Relaxed surfaces of Li2TiF6 (P42/mnm)

Miller indices refer to the conventional cell with roughly a = 4.6 Å, c = 8.8 Å. A slab's termination, or an adsorbate's site, needn't be the most stable one. Unless it was free, the lattice is the bulk crystal's, which may come from another functional.

A (110) slab (48 F, 16 Li and 8 Ti atoms), relaxed in r2SCAN+rVV10:
72
Lattice="6.4991 0 0 0 8.8225 0 0 0 28.2" pbc="T T F"
F 0 0 7.338
F 3.25 2.99 7.983
F 3.25 5.833 7.983
Ti 0 0 9.104
F 1.342 4.411 9.116
Ti 3.25 4.411 9.105
F 5.157 4.411 9.116
F 1.285 1.387 9.186
F 5.214 1.387 9.186
F 1.285 7.436 9.186
F 5.214 7.436 9.186
Li 3.25 1.559 9.41
Li 0 2.981 9.359
Li 0 5.841 9.359
Li 3.25 7.264 9.41
F 3.25 3.1 10.505
F 3.25 5.722 10.505
F 3.25 0 10.575
F 0 0 11.045
F 0 3.054 11.235
F 0 5.769 11.235
Li 0 1.397 12.4
Li 3.25 2.995 12.44
Li 3.25 5.827 12.44
Li 0 7.425 12.4
Ti 3.25 0 12.48
F 1.982 1.372 12.454
F 4.517 1.372 12.454
Ti 0 4.411 12.543
F 1.871 4.411 12.521
F 4.629 4.411 12.521
F 1.982 7.451 12.454
F 4.517 7.451 12.454
F 0 3.014 13.767
F 0 5.809 13.767
F 0 0 13.852
F 3.25 0 14.348
F 3.25 3.014 14.433
F 3.25 5.809 14.433
Ti 0 0 15.72
F 1.268 1.372 15.746
F 5.231 1.372 15.746
F 1.379 4.411 15.679
Ti 3.25 4.411 15.657
F 5.12 4.411 15.679
F 1.268 7.451 15.746
F 5.231 7.451 15.746
Li 3.25 1.397 15.8
Li 0 2.995 15.76
Li 0 5.827 15.76
Li 3.25 7.425 15.8
F 3.25 3.054 16.965
F 3.25 5.769 16.965
F 3.25 0 17.155
F 0 0 17.625
F 0 3.1 17.695
F 0 5.722 17.695
Li 0 1.559 18.79
Li 3.25 2.981 18.841
Li 3.25 5.841 18.841
Li 0 7.264 18.79
F 1.964 1.387 19.014
F 4.535 1.387 19.014
F 1.964 7.436 19.014
F 4.535 7.436 19.014
Ti 3.25 0 19.096
Ti 0 4.411 19.095
F 1.907 4.411 19.084
F 4.592 4.411 19.084
F 0 2.99 20.217
F 0 5.833 20.217
F 3.25 0 20.862

A (211) slab (72 F, 24 Li and 12 Ti atoms), relaxed in r2SCAN+rVV10:
108
Lattice="9.9477 0 0 4.2461 9.3577 0 0 0 28.1741" pbc="T T F"
F 12.817 8.558 7.369
F 4.02 4.212 7.624
F 6.643 3.194 8.258
F 10.475 7.77 8.302
F 4.512 1.73 8.415
Li 5.351 0.106 8.652
Li 2.44 4.73 8.67
Ti 4.988 3.43 8.96
F 2.988 6.468 8.963
Ti 12.141 8.187 8.961
F 7.167 0.577 9.174
F 10.643 4.782 9.324
F 5.586 5.161 9.562
F 2.012 0.653 9.672
F 13.765 8.714 9.82
Li 7.453 2.286 9.94
Li 4.719 6.883 9.898
F 3.364 3.686 9.967
F 8.744 8.912 10.199
F 8.317 3.938 10.315
F 6.518 7.5 10.399
Li 7.213 5.66 10.519
Li 10.179 0.943 10.647
F 5.72 2.67 10.573
F 11.481 7.743 10.743
F 10.707 2.788 10.982
Ti 9.968 4.518 11.022
F 9.133 6.192 11.057
Ti 7.095 9.187 11.057
F 8.438 1.38 11.385
F 4.17 6.445 11.64
F 3.466 1.48 11.691
Li 2.668 3.297 11.717
Li 9.782 7.985 11.68
F 11.584 5.093 11.753
F 1.239 0.05 12.005
F 6.576 5.333 12.257
Li 12.273 6.889 12.307
F 6.198 0.393 12.382
Li 5.18 2.185 12.373
F 7.912 8.323 12.523
F 4.336 3.964 12.564
F 9.333 4.156 12.769
F 12.866 8.646 13.018
Ti 7.811 0.969 13.124
F 7.016 2.66 13.185
Ti 4.944 5.631 13.153
F 10.56 7.133 13.318
F 2.039 2.898 13.562
F 5.568 7.307 13.704
F 9.457 1.551 13.798
Li 7.632 4.434 13.786
Li 4.758 9.109 13.825
F 3.31 5.952 13.966
F 4.515 1.782 14.208
Li 7.313 7.983 14.349
Li 10.141 3.3 14.388
F 8.315 6.183 14.376
F 2.257 0.427 14.47
F 5.786 4.836 14.612
F 7.212 0.601 14.856
Ti 2.88 2.103 15.021
F 10.757 5.074 14.989
Ti 9.962 6.765 15.05
F 9.152 8.445 15.156
F 8.44 3.578 15.405
F 3.488 3.77 15.61
F 4.159 8.769 15.651
Li 2.645 5.549 15.801
F 11.574 7.341 15.792
Li 5.499 0.845 15.867
F 1.249 2.401 15.917
F 6.586 7.684 16.169
F 6.188 2.641 16.421
F 3.655 1.289 16.534
Li 5.157 4.437 16.457
F 4.359 6.254 16.483
Li 12.236 9.107 16.494
F 9.334 6.354 16.789
F 8.639 1.542 17.117
Ti 4.975 7.904 17.118
Ti 7.804 3.216 17.152
F 7.065 4.946 17.192
F 10.537 9.348 17.431
Li 7.594 6.791 17.527
F 12.053 5.064 17.601
Li 10.56 2.074 17.655
F 1.306 0.234 17.775
F 9.455 3.796 17.859
F 13.274 8.18 17.975
F 4.46 4.048 18.207
Li 10.32 5.448 18.234
Li 3.106 0.851 18.276
F 8.254 8.378 18.354
F 5.812 7.081 18.502
F 2.239 2.573 18.612
F 7.13 2.952 18.85
F 10.605 7.157 19
F 4.836 1.266 19.211
Ti 2.837 4.304 19.214
Ti 9.878 8.905 19.214
Li 5.385 3.004 19.504
Li 12.421 7.628 19.522
F 3.313 6.004 19.759
F 11.129 4.54 19.916
F 11.543 9.322 19.872
F 3.805 3.522 20.55
F 9.202 8.534 20.805

A (001) slab (24 F, 8 Li and 4 Ti atoms), relaxed in r2SCAN+rVV10:
36
Lattice="4.5956 0 0 0 4.5956 0 0 0 30.7904" pbc="T T F"
F 1.359 1.359 7.425
F 3.237 3.237 7.425
Li 0 0 7.538
Ti 2.298 2.298 8.724
F 3.624 0.971 8.78
F 0.971 3.624 8.78
F 1.408 1.408 10.128
F 3.187 3.187 10.128
Li 0 0 10.246
Li 2.298 2.298 11.728
F 3.699 0.896 11.817
F 0.896 3.699 11.817
Ti 0 0 13.195
F 1.326 1.326 13.185
F 3.27 3.27 13.185
F 3.698 0.898 14.567
Li 2.298 2.298 14.608
F 0.898 3.698 14.567
Li 0 0 16.182
F 1.4 1.4 16.223
F 3.196 3.196 16.223
F 3.624 0.972 17.605
Ti 2.298 2.298 17.595
F 0.972 3.624 17.605
F 1.402 1.402 18.974
F 3.194 3.194 18.974
Li 0 0 19.063
Li 2.298 2.298 20.544
F 3.706 0.89 20.662
F 0.89 3.706 20.662
F 1.326 1.326 22.01
F 3.269 3.269 22.01
Ti 0 0 22.066
Li 2.298 2.298 23.252
F 3.657 0.939 23.366
F 0.939 3.657 23.366

A (101) slab (36 F, 12 Li and 6 Ti atoms), relaxed in r2SCAN+rVV10:
54
Lattice="4.5956 0 0 0 9.9477 0 0 0 25.7133" pbc="T T F"
F 1.524 1.932 7.362
F 0.774 6.906 7.362
F 3.522 3.634 7.524
F 3.371 8.608 7.524
Li 2.353 0.187 7.705
Li 4.54 5.161 7.705
Ti 2.34 2.861 8.727
F 1.341 4.454 8.652
Ti 4.553 7.835 8.727
F 0.956 9.428 8.652
F 3.349 1.276 8.918
F 3.545 6.25 8.918
F 1.068 2.218 9.962
F 1.23 7.192 9.962
Li 0.03 0.523 10.186
F 3.263 3.683 10.151
Li 2.268 5.497 10.186
F 3.631 8.657 10.151
Li 0.018 3.056 11.449
F 0.916 4.884 11.443
Li 2.279 8.03 11.449
F 1.382 9.858 11.443
F 3.606 1.353 11.662
F 3.287 6.327 11.662
F 1.382 2.35 12.712
F 0.916 7.324 12.712
Ti 2.298 0.728 12.857
Ti 0 5.702 12.857
F 3.68 4.08 13.001
F 3.214 9.054 13.001
F 0.99 0.103 14.051
F 1.308 5.077 14.051
F 3.214 1.545 14.271
Li 2.316 3.373 14.265
F 3.68 6.519 14.271
Li 4.577 8.347 14.265
Li 4.566 0.932 15.528
Li 2.328 5.906 15.528
F 0.965 2.746 15.563
F 1.333 7.72 15.563
F 3.366 4.211 15.751
F 3.528 9.185 15.751
F 1.247 0.179 16.795
F 1.051 5.153 16.795
Ti 0.043 3.569 16.986
Ti 2.255 8.543 16.986
F 3.639 1.976 17.061
F 3.254 6.949 17.061
Li 2.242 1.268 18.009
Li 0.056 6.242 18.009
F 1.224 2.795 18.189
F 1.074 7.769 18.189
F 3.822 4.497 18.351
F 3.072 9.471 18.351

A (001) slab (36 F, 12 Li and 6 Ti atoms), relaxed in r2SCAN+rVV10 with the first 24 atoms held:
54
Lattice="4.5956 0 0 0 4.5956 0 0 0 39.613" pbc="T T F"
F 3.698 0.897 14.564
Li 2.298 2.298 14.618
F 0.897 3.698 14.564
Li 0 0 16.173
F 1.4 1.4 16.226
F 3.195 3.195 16.226
F 3.624 0.971 17.601
Ti 2.298 2.298 17.601
F 0.971 3.624 17.601
Li 0 0 19.029
F 1.4 1.4 18.975
F 3.195 3.195 18.975
F 3.698 0.897 20.638
Li 2.298 2.298 20.584
F 0.897 3.698 20.638
Ti 0 0 22.012
F 1.326 1.326 22.012
F 3.269 3.269 22.012
F 3.698 0.897 23.387
Li 2.298 2.298 23.44
F 0.897 3.698 23.387
Li 0 0 24.995
F 1.4 1.4 25.049
F 3.195 3.195 25.049
F 1.358 1.358 7.425
F 3.237 3.237 7.425
Li 0 0 7.538
Ti 2.298 2.298 8.725
F 3.624 0.971 8.78
F 0.971 3.624 8.78
F 1.408 1.408 10.129
F 3.187 3.187 10.129
Li 0 0 10.245
Li 2.298 2.298 11.73
F 3.699 0.897 11.813
F 0.897 3.699 11.813
Ti 0 0 13.191
F 1.326 1.326 13.186
F 3.27 3.27 13.186
F 3.624 0.972 26.427
Ti 2.298 2.298 26.422
F 0.972 3.624 26.427
F 1.401 1.401 27.8
F 3.194 3.194 27.8
Li 0 0 27.883
Li 2.298 2.298 29.368
F 3.706 0.889 29.484
F 0.889 3.706 29.484
F 1.326 1.326 30.833
F 3.269 3.269 30.833
Ti 0 0 30.888
Li 2.298 2.298 32.075
F 3.656 0.939 32.188
F 0.939 3.656 32.188

A (110) slab (72 F, 24 Li and 12 Ti atoms), relaxed in r2SCAN+rVV10 with the first 36 atoms held:
108
Lattice="6.4991 0 0 0 8.8225 0 0 0 34.6991" pbc="T T F"
F 3.25 0 14.351
F 3.25 3.037 14.456
F 3.25 5.786 14.456
Ti 0 0 15.725
F 1.269 1.374 15.725
Li 3.25 1.428 15.725
F 5.23 1.374 15.725
Li 0 2.983 15.725
F 1.374 4.411 15.725
Ti 3.25 4.411 15.725
F 5.125 4.411 15.725
Li 0 5.84 15.725
F 1.269 7.448 15.725
Li 3.25 7.394 15.725
F 5.23 7.448 15.725
F 3.25 3.037 16.994
F 3.25 5.786 16.994
F 3.25 0 17.099
F 0 0 17.6
F 0 3.037 17.705
F 0 5.786 17.705
Ti 3.25 0 18.974
Li 0 1.428 18.974
F 1.98 1.374 18.974
F 4.519 1.374 18.974
Li 3.25 2.983 18.974
Ti 0 4.411 18.974
F 1.876 4.411 18.974
F 4.623 4.411 18.974
Li 3.25 5.84 18.974
Li 0 7.394 18.974
F 1.98 7.448 18.974
F 4.519 7.448 18.974
F 0 3.037 20.243
F 0 5.786 20.243
F 0 0 20.348
F 0 0 7.344
F 3.25 2.991 7.992
F 3.25 5.832 7.992
Ti 0 0 9.11
F 1.342 4.411 9.122
Ti 3.25 4.411 9.115
F 5.157 4.411 9.122
F 1.286 1.386 9.191
F 5.213 1.386 9.191
F 1.286 7.436 9.191
F 5.213 7.436 9.191
Li 3.25 1.56 9.412
Li 0 2.98 9.358
Li 0 5.842 9.358
Li 3.25 7.263 9.412
F 3.25 3.099 10.514
F 3.25 5.723 10.514
F 3.25 0 10.577
F 0 0 11.05
F 0 3.049 11.234
F 0 5.773 11.234
Li 0 1.392 12.412
Li 0 7.431 12.412
Ti 3.25 0 12.478
F 1.983 1.373 12.46
F 4.516 1.373 12.46
Li 3.25 3 12.46
Ti 0 4.411 12.533
F 1.869 4.411 12.519
F 4.63 4.411 12.519
Li 3.25 5.822 12.46
F 1.983 7.45 12.46
F 4.516 7.45 12.46
F 0 0 13.847
F 0 3.02 13.766
F 0 5.802 13.766
F 3.25 0 20.852
F 3.25 3.02 20.933
F 3.25 5.802 20.933
Ti 0 0 22.221
F 1.266 1.373 22.239
F 5.233 1.373 22.239
Li 0 3 22.239
F 1.38 4.411 22.18
Ti 3.25 4.411 22.166
F 5.119 4.411 22.18
Li 0 5.822 22.239
F 1.266 7.45 22.239
F 5.233 7.45 22.239
Li 3.25 1.392 22.287
Li 3.25 7.431 22.287
F 3.25 3.049 23.465
F 3.25 5.773 23.465
F 3.25 0 23.649
F 0 0 24.122
F 0 3.099 24.185
F 0 5.723 24.185
Li 0 1.56 25.287
Li 3.25 2.98 25.341
Li 3.25 5.842 25.341
Li 0 7.263 25.287
F 1.964 1.386 25.508
F 4.535 1.386 25.508
F 1.964 7.436 25.508
F 4.535 7.436 25.508
Ti 3.25 0 25.589
Ti 0 4.411 25.584
F 1.907 4.411 25.577
F 4.592 4.411 25.577
F 0 2.991 26.708
F 0 5.832 26.708
F 3.25 0 27.355
